Relaxed crystal structures

Ru2Si (I4/mmm), relaxed in r2SCAN:
{"group": "I4/mmm", "cell": {"a": 2.866, "c": 9.383}, "sites": [["Si", "2a", 0, 0, 0], ["Ru", "4e", 0, 0, 0.3507]]}

RuSi2 (P4/mmm), relaxed in r2SCAN:
{"group": "P4/mmm", "cell": {"a": 2.86, "c": 5.231}, "sites": [["Ru", "1a", 0, 0, 0], ["Si", "2h", 0.5, 0.5, 0.2785]]}

Ru4Si3 (I4/mmm), relaxed in r2SCAN:
{"group": "I4/mmm", "cell": {"a": 2.891, "c": 21.065}, "sites": [["Si", "2a", 0, 0, 0], ["Si", "4e", 0, 0, 0.1411], ["Ru", "4e", 0, 0, 0.4316], ["Ru", "4e", 0, 0, 0.2955]]}

RuSi (P-6m2), relaxed in r2SCAN:
{"group": "P-6m2", "cell": {"a": 3.352, "c": 2.897}, "sites": [["Ru", "1a", 0, 0, 0], ["Si", "1d", "1/3", "2/3", 0.5]]}
